Relaxed point defects in LiSb3O8 (Immm)

Each is one defect in a periodic cell, named by the atoms that it adds and removes. Nearby atoms may have rearranged, and its site needn't be the most stable one. Unless it was free, the lattice is the bulk crystal's, which may come from another functional.

One interstitial Sb atom (Li8O64Sb25, charge +4, atomic moments summing to 0.9 μB), loosely relaxed in r2SCAN:
97
Lattice="6.7036 -6.4661 -6.181 -6.7036 -6.4661 -6.181 6.7036 6.4661 -6.181" pbc="T T T"
O 6.643 -5.169 -16.933
Sb 6.689 -6.439 -15.455
O 4.61 -6.491 -15.436
O 6.607 -5.21 -13.952
Sb 6.646 -3.304 -13.983
O 3.31 -8.404 -13.862
O 3.366 -4.47 -13.867
Sb 3.33 -6.438 -13.813
O 3.339 -1.908 -13.842
O 9.822 -1.885 -13.736
O 1.242 -9.719 -12.364
Sb 3.305 -9.664 -12.364
O 4.645 -6.465 -12.362
O 2.005 -6.407 -12.366
Li 6.693 -6.41 -12.364
O 7.93 -3.315 -12.366
O 1.264 -3.199 -12.364
Sb 3.32 -3.212 -12.363
O 5.412 -3.135 -12.363
Li 8.445 -1.595 -12.39
O 11.314 -0.001 -12.361
O 9.812 -1.886 -10.997
O 3.307 -8.404 -10.866
Sb 3.327 -6.438 -10.915
O 3.362 -4.47 -10.861
O 3.336 -1.908 -10.885
O 6.773 -1.191 -10.871
Sb -0.023 -9.683 -10.75
O 0.02 -7.727 -10.822
O 6.614 -5.207 -10.775
O -0.034 -5.136 -10.801
O 0.042 -1.229 -10.763
Sb 3.252 0.033 -10.838
Sb 10.106 0.066 -10.83
O 6.62 1.312 -10.76
Sb 6.653 -3.301 -10.745
Sb 0.031 -3.183 -10.732
Sb -0.01 -6.449 -9.403
Li 3.311 -9.654 -9.281
O -1.33 -9.562 -9.261
O -2.073 -6.476 -9.26
O 4.613 -6.488 -9.295
O 2.052 -6.415 -9.268
Sb 6.691 -6.438 -9.274
O -1.311 -3.158 -9.279
Li 3.341 -3.188 -9.277
O 7.969 -3.188 -9.3
Li 10.015 -3.189 -9.265
O 5.375 -3.097 -9.289
O 4.629 -0.008 -9.286
O 8.755 0.051 -9.277
O 1.263 -9.657 -9.243
O 1.298 -3.255 -9.228
O 2.058 0.06 -9.235
Sb 6.693 0.018 -9.141
O -0.086 -5.155 -7.785
O 6.641 -5.168 -7.794
Sb 6.678 -3.217 -7.796
Sb -0.028 -3.087 -7.799
Sb 6.732 3.284 -7.814
O 0.072 -7.658 -7.672
Sb -3.448 -6.433 -7.708
Sb 3.411 -6.398 -7.717
O -3.314 -4.493 -7.669
O 3.362 -4.469 -7.677
O 3.305 -1.936 -7.677
O 6.72 -1.261 -7.723
O 0.023 -1.182 -7.743
O 6.667 1.331 -7.745
O 3.422 1.985 -7.722
Sb 3.362 0.014 -7.642
O -4.664 -6.404 -6.184
O -2.033 -6.448 -6.182
Li 6.701 -6.427 -6.183
Sb -0.105 -6.286 -6.181
O 1.923 -6.258 -6.184
O 1.232 -3.272 -6.183
O -1.279 -3.238 -6.182
Sb 3.349 -3.19 -6.182
O 5.417 -3.203 -6.182
O 4.677 0.019 -6.181
Li 6.701 0.049 -6.182
O 2.052 0.103 -6.183
Sb 3.477 3.148 -6.182
O 5.466 3.326 -6.182
O -3.317 -4.493 -4.696
O 3.358 -4.47 -4.689
O 3.303 -1.936 -4.687
Sb 3.36 0.014 -4.723
Sb -0.026 -3.086 -4.566
O 0.026 -1.181 -4.622
O 3.421 1.985 -4.643
O 1.298 -3.254 -3.134
O -1.312 -3.157 -3.089
Li 3.339 -3.189 -3.088
O 2.06 0.06 -3.129
O 0.038 -1.228 -1.603

O in place of one Li atom (Li7O65Sb24, charge +1, atomic moments summing to 1.8 μB), loosely relaxed in r2SCAN:
96
Lattice="6.7036 -6.4661 -6.181 -6.7036 -6.4661 -6.181 6.7036 6.4661 -6.181" pbc="T T T"
O 6.701 -5.238 -17.028
O 4.644 -6.484 -15.455
O 6.707 -5.225 -14.006
Sb 6.705 -3.254 -14.023
O 3.358 -8.437 -13.853
O 3.364 -4.51 -13.866
O 3.386 -1.977 -13.872
O 10.027 -1.977 -13.873
Sb 3.355 -6.472 -13.832
O 1.258 -9.693 -12.377
O 2.046 -6.466 -12.365
O 4.673 -6.471 -12.366
O 5.449 -3.258 -12.404
O 7.962 -3.256 -12.404
O 1.264 -3.222 -12.353
Sb 3.352 -3.238 -12.372
O 2.09 -0.043 -12.358
Li 6.707 -0.035 -12.355
O 11.32 -0.039 -12.359
O 0.002 -12.375 -11.981
O 3.342 -8.437 -10.877
Sb 3.361 -6.469 -10.894
O 3.358 -4.506 -10.879
O 3.383 -1.979 -10.87
O 10.03 -1.979 -10.871
Sb 3.392 -0.019 -10.899
Sb 10.019 -0.019 -10.899
Sb 0.001 -9.519 -10.815
O 0 -7.628 -10.804
O 0.004 -5.183 -10.765
O 6.708 -5.205 -10.754
Sb 6.705 -3.237 -10.775
O 6.704 -1.269 -10.769
O 6.708 1.264 -10.768
Sb 0.002 -3.248 -10.735
O 0 -1.287 -10.698
O -1.285 -9.761 -9.362
O 1.289 -9.758 -9.361
O -2.075 -6.462 -9.282
O 2.077 -6.464 -9.282
O 4.612 -6.471 -9.273
Sb 0.001 -6.431 -9.267
O -1.303 -3.242 -9.25
Li 3.359 -3.243 -9.277
O 5.391 -3.211 -9.301
O 8.019 -3.206 -9.3
O 2.063 -0.02 -9.274
O 4.611 -0.002 -9.268
Sb 6.705 0.014 -9.277
O 8.799 -0.005 -9.269
Li 3.371 3.218 -9.284
O 5.387 3.225 -9.269
O 8.024 3.229 -9.268
Li 10.04 3.218 -9.284
O 1.306 -3.237 -9.249
Sb 0.001 -0.161 -9.146
O 0.001 -7.77 -7.838
O 6.708 -5.14 -7.837
Sb 0.001 -3.291 -7.774
Sb 6.704 -3.19 -7.843
O 6.703 -1.243 -7.774
O 6.707 1.285 -7.786
Sb 6.705 3.255 -7.802
Sb -3.334 -6.477 -7.661
Sb 3.337 -6.477 -7.664
O 0.004 -5.232 -7.749
O -3.366 -4.51 -7.676
O 3.365 -4.51 -7.676
O 3.353 -1.971 -7.673
O -0.001 -1.338 -7.651
O 3.34 1.956 -7.686
Sb 3.353 -0.006 -7.648
O -2.012 -6.47 -6.196
O 2.016 -6.474 -6.197
O -1.262 -3.272 -6.166
O 1.265 -3.269 -6.166
Sb -3.331 -3.247 -6.182
Sb 3.335 -3.246 -6.182
O 5.449 -3.229 -6.196
O 2.033 -0.008 -6.186
O 4.663 0.005 -6.182
Li 6.706 0.074 -6.207
Sb 3.355 3.227 -6.192
O 5.443 3.241 -6.172
Li 0.001 -0.007 -6.126
O -3.369 -4.521 -4.693
O 3.368 -4.521 -4.694
O 3.368 -1.971 -4.695
Sb 3.345 -0.003 -4.716
O 3.346 1.96 -4.697
O 0 -1.28 -4.589
Sb 0.002 -3.239 -4.542
Sb 0.001 -0.024 -3.084
O 2.096 -0.009 -3.091
Li 3.347 3.224 -3.096
O -0.001 -1.264 -1.604

O in place of one Li atom (Li7O65Sb24, charge -1), loosely relaxed in r2SCAN:
96
Lattice="6.7036 -6.4661 -6.181 -6.7036 -6.4661 -6.181 6.7036 6.4661 -6.181" pbc="T T T"
O 7.001 -5.117 -16.806
O 4.621 -6.473 -15.471
O 6.733 -5.201 -13.969
Sb 6.705 -3.243 -14.001
O 3.378 -8.441 -13.862
O 3.356 -4.52 -13.866
O 3.395 -1.991 -13.877
O 10.012 -1.998 -13.883
Sb 3.354 -6.48 -13.847
O 1.276 -9.631 -12.38
O 2.04 -6.481 -12.377
O 4.663 -6.471 -12.373
O 5.439 -3.254 -12.38
O 1.269 -3.248 -12.366
Sb 3.352 -3.244 -12.373
O 7.967 -3.241 -12.38
O 11.302 -0.15 -12.381
O 2.075 -0.055 -12.37
Li 6.692 -0.031 -12.358
Li 6.707 -6.459 -12.343
O -0.103 -11.936 -11.953
O 3.349 -8.441 -10.882
Sb 3.351 -6.479 -10.903
O 3.344 -4.52 -10.879
O 3.372 -1.991 -10.872
O 10.012 -1.998 -10.86
Sb 3.357 -0.024 -10.907
Sb 10.034 -0.038 -10.923
Sb 0.017 -9.581 -10.777
O -0.013 -7.654 -10.792
O 0.005 -5.175 -10.755
O 6.706 -5.216 -10.792
Sb 6.705 -3.253 -10.753
O 6.703 -1.285 -10.778
O 6.704 1.25 -10.77
Sb 0.004 -3.221 -10.738
O 0.012 -1.293 -10.721
O -1.296 -9.727 -9.319
O 1.314 -9.605 -9.288
O -2.082 -6.462 -9.277
O 2.07 -6.47 -9.278
O 4.597 -6.499 -9.29
Sb -0.006 -6.439 -9.261
Li 3.362 -3.251 -9.276
O -1.309 -3.244 -9.253
O 5.383 -3.201 -9.297
O 8.016 -3.205 -9.284
O 2.104 -0.057 -9.25
O 4.623 -0.011 -9.278
Sb 6.702 -0.018 -9.278
O 8.786 -0.016 -9.285
Li 3.357 3.212 -9.283
O 5.386 3.203 -9.283
O 8.022 3.203 -9.282
Li 10.052 3.209 -9.283
O 1.313 -3.247 -9.246
Sb 0.008 -0.093 -9.212
O 6.682 -5.171 -7.922
O -0.041 -7.744 -7.801
O -0.003 -5.211 -7.753
Sb -0.001 -3.263 -7.784
Sb 6.693 -3.251 -7.816
O 6.696 -1.277 -7.783
O 6.705 1.267 -7.788
Sb 6.701 3.238 -7.807
Sb 3.341 -6.498 -7.659
O -3.361 -4.518 -7.68
O 3.38 -4.527 -7.674
O 3.358 -1.984 -7.672
O -0.005 -1.307 -7.699
Sb 3.364 -0.02 -7.653
O 3.342 1.942 -7.682
Sb -3.35 -6.489 -7.648
O -2.012 -6.47 -6.185
O 1.997 -6.471 -6.203
Sb -3.352 -3.254 -6.188
O -1.268 -3.268 -6.174
O 1.274 -3.268 -6.174
Sb 3.358 -3.255 -6.183
O 5.433 -3.148 -6.183
O 2.044 -0.028 -6.189
O 4.669 -0.004 -6.181
Li 6.705 0.044 -6.199
Sb 3.353 3.222 -6.192
O 5.433 3.215 -6.181
O -3.365 -4.52 -4.693
O 3.377 -4.535 -4.704
O 3.362 -1.98 -4.691
Sb 3.348 -0.015 -4.715
O 3.344 1.945 -4.7
Sb 0.001 -3.258 -4.558
O -0.003 -1.296 -4.609
Sb -0.004 -0.034 -3.102
O 2.096 -0.028 -3.106
Li 3.34 3.21 -3.095
O -0.001 -1.296 -1.635

O in place of one Li atom (Li7O65Sb24, charge +2, atomic moments summing to 0.9 μB), loosely relaxed in r2SCAN:
96
Lattice="6.7036 -6.4661 -6.181 -6.7036 -6.4661 -6.181 6.7036 6.4661 -6.181" pbc="T T T"
O 7.021 -5.285 -17.06
O 5.434 -3.381 -15.565
O 4.649 -6.453 -15.458
O 6.734 -5.239 -14.011
Sb 6.703 -3.271 -14.025
O 3.369 -8.429 -13.864
O 3.359 -4.48 -13.87
O 10.061 -1.97 -13.865
Sb 3.363 -6.453 -13.833
O 3.255 -1.916 -13.832
O 1.276 -9.678 -12.398
Sb 3.375 -9.675 -12.361
O 2.043 -6.455 -12.375
O 4.667 -6.45 -12.363
Sb 3.331 -3.239 -12.361
O 5.423 -3.242 -12.406
O 7.95 -3.245 -12.401
Li 6.75 -0.047 -12.358
O 8.738 -0.026 -12.376
O 1.257 -3.212 -12.345
O 1.85 0.035 -12.225
O 3.336 -8.426 -10.87
Sb 3.345 -6.454 -10.899
O 3.341 -4.486 -10.864
O 10.053 -1.976 -10.871
O 3.31 -1.926 -10.887
Sb 10.06 -0.015 -10.913
Sb 0.034 -9.571 -10.815
O -0.005 -7.667 -10.793
O 0.013 -5.208 -10.764
O 6.702 -5.205 -10.777
Sb 6.7 -3.24 -10.779
O 6.655 -1.268 -10.761
Sb 3.411 0.014 -10.773
O 6.675 1.253 -10.78
Sb -0.02 -3.271 -10.729
O -0.044 -1.324 -10.686
O 1.308 -9.724 -9.335
O -2.076 -6.459 -9.292
Sb 0.035 -6.455 -9.266
O 2.091 -6.472 -9.268
O 4.608 -6.469 -9.29
Li 3.325 -3.245 -9.257
O 5.38 -3.231 -9.295
O 8.008 -3.196 -9.3
Li 10.042 -3.223 -9.29
Sb 6.747 0.022 -9.273
O 8.817 -0.006 -9.276
O 8.014 3.226 -9.277
O -1.321 -3.29 -9.238
O 1.296 -3.259 -9.25
Sb -0.006 -0.157 -9.177
O 2.086 -0.045 -9.234
O 4.641 0.009 -9.229
O 6.647 -5.13 -7.882
O -0.068 -7.783 -7.832
Sb -3.332 -6.451 -7.755
Sb -0.002 -3.298 -7.775
Sb 6.701 -3.166 -7.837
O 6.7 -1.23 -7.772
O 6.725 1.289 -7.785
Sb 6.704 3.257 -7.797
O -0.025 -5.252 -7.742
O -3.469 -4.524 -7.651
O 3.351 -4.505 -7.678
O 3.377 -1.969 -7.661
O -0.015 -1.341 -7.677
O 3.331 1.954 -7.679
Sb 3.377 -6.47 -7.641
Sb 3.358 -0.007 -7.619
O -2.181 -6.454 -6.19
O 4.672 -6.455 -6.171
O -1.282 -3.293 -6.171
O 1.258 -3.27 -6.171
O 5.468 -3.251 -6.19
Sb 3.341 -3.249 -6.178
Li -0.001 -0.016 -6.155
O 2.028 -0.021 -6.178
O 4.675 0.015 -6.172
Li 6.707 0.064 -6.198
Sb 3.356 3.23 -6.19
O 5.441 3.225 -6.177
O -6.206 -6.013 -5.906
O -3.404 -4.515 -4.695
O 3.335 -4.515 -4.689
O 3.376 -1.967 -4.689
Sb 3.347 -0.001 -4.728
O 3.334 1.959 -4.695
Sb 0.001 -3.249 -4.554
O -0.01 -1.289 -4.619
Li 3.318 -3.256 -3.12
Li -3.332 -3.222 -3.085
O -1.313 -3.234 -3.091
Sb -0.031 -0.035 -3.127
O 2.076 0.006 -3.111
O 0.025 -1.25 -1.625

O in place of one Sb atom (Li8O65Sb23, charge +1), loosely relaxed in r2SCAN:
96
Lattice="6.7036 -6.4661 -6.181 -6.7036 -6.4661 -6.181 6.7036 6.4661 -6.181" pbc="T T T"
O 6.716 -5.177 -16.964
O 4.629 -6.422 -15.493
Sb 6.678 -6.437 -15.485
O 3.349 -8.411 -14.021
O 6.725 -5.181 -13.975
Sb 6.709 -3.225 -13.997
Sb 3.348 -6.546 -13.854
O 3.347 -4.592 -13.873
O 3.351 -2.11 -13.857
O 10.05 -1.934 -13.84
O 1.138 -9.652 -12.363
O 2.033 -6.503 -12.362
O 4.66 -6.502 -12.361
Sb 3.349 -3.38 -12.363
O 1.267 -3.266 -12.364
O 5.427 -3.267 -12.363
O 7.963 -3.22 -12.363
Sb 10.046 -3.209 -12.362
O 2.053 -0.073 -12.364
O 4.644 -0.08 -12.364
Sb 3.347 -6.546 -10.871
O 3.346 -4.592 -10.851
O 3.351 -2.11 -10.867
O 10.05 -1.933 -10.885
Sb 3.346 -0.208 -10.885
Sb 10.048 0.037 -10.896
Sb 0.003 -9.661 -10.784
O -0.034 -5.179 -10.752
O 6.722 -5.182 -10.751
O 0.021 -1.267 -10.781
O 6.673 -1.267 -10.78
O 6.666 1.293 -10.786
O 3.336 -8.415 -10.708
O -0.051 -7.691 -10.726
Sb -0.016 -3.223 -10.738
Sb 6.709 -3.226 -10.729
O -1.302 -9.698 -9.29
O 1.324 -9.692 -9.297
O 1.302 -3.235 -9.271
O 5.401 -3.232 -9.256
Li 10.049 -3.111 -9.297
O 4.59 0.05 -9.331
Sb 6.719 0.027 -9.301
O 8.767 0.048 -9.313
O 2.103 0.058 -9.333
O 8.005 3.227 -9.274
Li 10.058 3.165 -9.299
Li 3.348 -9.585 -9.245
O -2.113 -6.415 -9.214
Sb 0.015 -6.439 -9.244
O 2.063 -6.421 -9.233
O 4.627 -6.427 -9.235
Sb 6.677 -6.437 -9.241
Li 3.353 -3.3 -9.246
O -1.325 -3.223 -9.247
O 8.027 -3.23 -9.247
O -0.031 -7.733 -7.765
O -0.033 -5.173 -7.76
O 6.714 -5.179 -7.762
Sb 0.011 -3.194 -7.777
Sb 6.706 -3.196 -7.761
O 0.054 -1.227 -7.821
O 6.655 -1.226 -7.819
O 6.666 1.286 -7.794
Sb 6.685 3.241 -7.809
Sb -3.358 -6.674 -7.661
Sb 3.345 -6.429 -7.65
O 3.338 -4.474 -7.666
O 3.337 -1.914 -7.702
Sb 3.347 0.035 -7.652
O 3.35 1.992 -7.69
O -3.321 -4.52 -7.347
Li 0.028 -6.453 -6.182
O 2.03 -6.443 -6.183
O 4.658 -6.441 -6.182
Li 6.667 -6.448 -6.182
O -3.187 -3.882 -6.181
O 1.332 -3.195 -6.182
Sb 3.353 -3.187 -6.182
O 5.352 -3.184 -6.182
O -1.133 -3.126 -6.182
Li 0.002 -0.002 -6.181
O 2.034 0.045 -6.183
O 4.658 0.038 -6.181
Li 6.69 -0.004 -6.182
O 5.43 3.247 -6.182
O -3.319 -4.521 -5.016
O 3.339 -4.474 -4.699
O 3.336 -1.914 -4.661
Sb 3.346 0.035 -4.713
O 3.349 1.992 -4.673
Sb 0.011 -3.195 -4.588
O 0.056 -1.227 -4.542
O -1.326 -3.219 -3.12
O 2.103 0.058 -3.031
O 0.021 -1.268 -1.584

O in place of one Sb atom (Li8O65Sb23, charge -1), loosely relaxed in r2SCAN:
96
Lattice="6.7036 -6.4661 -6.181 -6.7036 -6.4661 -6.181 6.7036 6.4661 -6.181" pbc="T T T"
O 6.67 -5.198 -16.932
O 4.621 -6.463 -15.44
O 8.002 -3.22 -15.429
Sb 6.681 -3.239 -13.972
O 6.604 -5.181 -13.935
O 10.057 -1.951 -13.855
O 3.355 -1.924 -13.861
O 3.353 -8.447 -13.85
Sb 3.353 -6.462 -13.836
O 3.352 -4.48 -13.837
O 1.265 -9.714 -12.355
Sb 3.353 -9.696 -12.36
O 2.047 -6.476 -12.359
O 4.658 -6.475 -12.358
O 1.261 -3.222 -12.354
O 5.444 -3.224 -12.353
O 7.964 -3.221 -12.36
Sb 3.353 -3.231 -12.34
O 2.21 0.019 -12.279
O 4.499 0.019 -12.278
Li 6.829 -0.001 -12.303
O 8.756 -0.001 -12.347
O 11.354 0.001 -12.344
Li 13.279 -0.001 -12.303
O 3.354 0.045 -11.426
Sb 3.352 -6.473 -10.889
O 3.354 -1.979 -10.911
O 10.055 -1.967 -10.875
Sb 10.054 0 -10.855
O 3.352 -8.432 -10.843
O 0.018 -7.742 -10.76
O 0.02 -5.193 -10.759
O 6.687 -5.194 -10.759
O 3.351 -4.522 -10.841
O -0.036 -1.268 -10.751
O 6.742 -1.269 -10.75
O 6.741 1.267 -10.751
Sb -0.001 -9.714 -10.733
Sb 0.001 -3.219 -10.735
Sb 6.705 -3.22 -10.733
O -1.323 -9.667 -9.275
O -2.077 -6.466 -9.342
Sb 0.013 -6.467 -9.274
Sb 6.691 -6.468 -9.274
O -1.323 -3.269 -9.277
O 8.028 -3.269 -9.275
Li 3.352 -3.165 -9.263
Li 10.057 -3.23 -9.29
O 8.787 0.002 -9.257
O 2.08 -6.474 -9.25
O 4.624 -6.473 -9.249
O 1.298 -3.248 -9.248
O 5.406 -3.249 -9.249
Sb 0.094 -0.001 -9.237
O 2.01 0.003 -9.187
O 4.694 0.005 -9.188
Sb 6.611 -0.001 -9.237
Li 3.352 3.18 -9.246
O 5.406 3.245 -9.249
O -0.077 -7.721 -7.755
Sb -3.349 -6.467 -7.812
O -0.073 -5.214 -7.755
O 6.777 -5.214 -7.755
Sb -0.023 -3.231 -7.792
Sb 6.726 -3.232 -7.793
O -0.099 -1.289 -7.755
O 6.801 -1.289 -7.755
Sb 3.352 0 -7.799
O 6.805 1.285 -7.754
Sb 6.726 3.228 -7.791
O -3.35 -4.538 -7.687
O 3.352 -4.517 -7.676
O 3.353 -1.988 -7.665
O 3.352 1.988 -7.663
Sb 3.353 -6.466 -7.637
O 2.041 -0.001 -6.252
O 4.663 0 -6.251
O -1.264 -3.248 -6.173
O 1.258 -3.246 -6.18
Sb 3.352 -3.23 -6.193
O 5.446 -3.247 -6.179
Li 0.005 -0.001 -6.187
Li 6.699 -0.001 -6.187
Sb 3.352 3.229 -6.19
O 5.444 3.244 -6.178
Sb 3.351 -0.001 -4.831
O -3.349 -4.495 -4.737
O 3.35 -4.498 -4.696
O 3.352 -1.958 -4.7
O 3.351 1.956 -4.699
Sb 0.004 -3.248 -4.552
O -0.017 -1.276 -4.579
O 2.079 -0.001 -3.158
O 1.324 -3.2 -3.093
Li 3.352 -3.234 -3.102
O 0.075 -1.255 -1.574

O in place of one Sb atom (Li8O65Sb23, charge -3), loosely relaxed in r2SCAN:
96
Lattice="6.7036 -6.4661 -6.181 -6.7036 -6.4661 -6.181 6.7036 6.4661 -6.181" pbc="T T T"
O 6.627 -5.2 -16.925
O 4.616 -6.484 -15.448
O 8.022 -3.308 -15.449
Sb 6.711 -3.222 -13.989
O 6.556 -5.159 -13.922
O 3.343 -4.528 -13.912
O 3.347 -1.984 -13.916
O 10.06 -1.947 -13.855
O 3.358 -8.461 -13.815
Sb 3.342 -6.502 -13.846
Sb 3.342 -3.246 -12.457
O 1.224 -9.679 -12.368
Li 6.706 -6.46 -12.357
O 2.052 -6.415 -12.363
O 4.661 -6.407 -12.378
O 1.236 -3.264 -12.402
O 5.438 -3.189 -12.362
O 7.967 -3.239 -12.356
Sb 10.058 -3.226 -12.361
O 2.002 -0.279 -12.387
O 8.758 0.003 -12.349
O 11.356 0.008 -12.349
Li 13.333 -0.011 -12.315
O 2.865 -0.525 -11.269
O 3.002 -1.951 -10.988
O 3.374 -8.356 -10.868
Sb 3.375 -6.428 -10.894
O 3.371 -4.441 -10.89
O 10.059 -1.963 -10.865
Sb 10.048 0.003 -10.863
O 0.059 -7.737 -10.764
O 0.057 -5.179 -10.774
O 6.685 -5.184 -10.756
O 6.751 -1.271 -10.759
Sb 0.024 -9.712 -10.742
Sb 0.019 -3.214 -10.742
Sb 6.698 -3.214 -10.741
O -0.062 -1.265 -10.736
O 6.781 1.269 -10.75
O -1.302 -9.62 -9.281
O -2.051 -6.452 -9.338
Sb 0.004 -6.455 -9.276
O 2.114 -6.417 -9.284
O 4.647 -6.413 -9.256
Li -3.362 -3.263 -9.252
O -1.3 -3.301 -9.273
O 8.005 -3.258 -9.279
O 1.322 -3.161 -9.268
O 5.381 -3.211 -9.268
Sb 6.571 -0.001 -9.264
O 8.776 -0.024 -9.267
Li 3.342 3.088 -9.35
O 5.379 3.213 -9.276
Li 3.333 -3.158 -9.248
Sb 0.073 0.014 -9.223
O 4.655 -0.039 -9.158
O 1.962 0.041 -9.041
O 0.19 -7.748 -7.823
O 0.171 -5.168 -7.819
O 6.725 -5.196 -7.761
Sb 0.01 -3.222 -7.8
Sb 6.707 -3.224 -7.796
O 6.784 -1.279 -7.767
O 6.758 1.28 -7.774
Sb 6.687 3.225 -7.813
Sb 3.352 -6.459 -7.652
O -3.482 -4.51 -7.696
O 3.356 -4.501 -7.663
O -0.128 -1.281 -7.745
Sb 3.351 0.012 -7.724
Sb -3.213 -6.453 -7.57
O 3.349 -1.978 -7.642
O 3.379 1.996 -7.644
O -1.762 -6.473 -6.487
Li 0.043 -6.456 -6.184
O -1.23 -3.248 -6.198
O 1.278 -3.217 -6.169
Sb 3.353 -3.223 -6.172
O 5.428 -3.237 -6.174
O 2.048 0.012 -6.175
O 4.657 0.003 -6.187
Li 6.708 0.002 -6.187
O 5.437 3.249 -6.172
Sb -3.354 -3.292 -6.133
O -3.398 -4.499 -4.761
O 3.354 -4.499 -4.681
O 3.355 -1.963 -4.684
Sb 3.352 0.008 -4.729
O 3.349 1.978 -4.685
Sb -0.02 -3.251 -4.569
O -0.03 -1.272 -4.576
O 1.296 -3.186 -3.1
Li 3.345 -3.212 -3.118
Sb 0.049 0.001 -3.084
O 2.11 -0.012 -3.085
O -0.042 -1.271 -1.594

O in place of one Sb atom (Li8O65Sb23, charge -2, atomic moments summing to 0.9 μB), loosely relaxed in r2SCAN:
96
Lattice="6.7036 -6.4661 -6.181 -6.7036 -6.4661 -6.181 6.7036 6.4661 -6.181" pbc="T T T"
O 6.667 -5.197 -16.932
O 4.622 -6.465 -15.447
O 8.002 -3.212 -15.424
Sb 6.682 -3.236 -13.973
O 6.615 -5.18 -13.942
O 10.057 -1.951 -13.853
O 3.355 -1.942 -13.884
O 3.353 -8.448 -13.843
Sb 3.353 -6.464 -13.84
O 3.352 -4.482 -13.838
O 1.248 -9.694 -12.362
O 2.041 -6.47 -12.38
O 4.664 -6.468 -12.379
O 1.246 -3.238 -12.362
O 5.459 -3.239 -12.362
O 7.969 -3.222 -12.357
Sb 3.353 -3.23 -12.336
O 2.201 -0.003 -12.297
O 4.507 -0.002 -12.295
Li 6.803 0 -12.306
O 8.752 -0.002 -12.347
O 11.36 0 -12.345
Li 13.308 0 -12.305
O 3.353 0.019 -11.428
Sb 3.352 -6.469 -10.9
O 3.352 -2.085 -10.886
O 10.056 -1.968 -10.874
Sb 10.055 0 -10.862
O 3.353 -8.378 -10.843
O 0.017 -7.739 -10.757
O 0.019 -5.193 -10.757
O 6.688 -5.194 -10.757
O 3.352 -4.561 -10.842
O -0.039 -1.269 -10.751
O 6.744 -1.269 -10.751
O 6.743 1.269 -10.751
Sb 0.01 -9.713 -10.736
Sb 0.011 -3.219 -10.735
Sb 6.695 -3.22 -10.736
O -1.318 -9.669 -9.281
O -2.078 -6.466 -9.332
Sb 0.012 -6.466 -9.269
Sb 6.693 -6.467 -9.269
O -1.319 -3.266 -9.281
O 8.023 -3.264 -9.28
Li 3.352 -3.177 -9.288
O 8.786 0 -9.265
Li 3.352 3.185 -9.28
O 2.072 -6.47 -9.233
O 4.633 -6.469 -9.233
O 1.299 -3.252 -9.243
O 5.406 -3.253 -9.245
Sb 0.1 0 -9.242
O 2.012 0.001 -9.181
O 4.692 0.002 -9.182
Sb 6.604 0 -9.243
O 5.406 3.253 -9.245
O -0.074 -7.722 -7.754
Sb -3.349 -6.469 -7.772
O -0.07 -5.211 -7.754
O 6.775 -5.211 -7.754
Sb -0.021 -3.231 -7.793
Sb 6.724 -3.231 -7.792
O -0.089 -1.287 -7.761
O 6.792 -1.287 -7.761
Sb 3.353 0 -7.794
O 6.793 1.286 -7.761
Sb 6.724 3.23 -7.792
O -3.35 -4.526 -7.7
O 3.352 -4.516 -7.672
O 3.354 -1.988 -7.664
O 3.352 1.988 -7.664
Sb 3.353 -6.467 -7.638
Sb -3.351 -3.233 -6.161
O -1.247 -3.229 -6.181
O 1.265 -3.244 -6.177
Sb 3.352 -3.231 -6.192
O 5.44 -3.245 -6.176
Li 0 0 -6.188
O 2.043 -0.001 -6.242
O 4.661 0.001 -6.24
Li 6.704 0 -6.189
Sb 3.352 3.23 -6.19
O 5.439 3.243 -6.175
Sb 3.351 -0.001 -4.813
O 3.35 -4.499 -4.694
O -3.352 -4.379 -4.703
O 3.352 -1.959 -4.699
O 3.351 1.957 -4.698
Sb -0.008 -3.247 -4.554
O -0.016 -1.273 -4.576
O 1.319 -3.202 -3.099
Li 3.352 -3.231 -3.095
O 2.08 0 -3.15
Li 3.352 3.229 -3.096
O 0.073 -1.256 -1.572
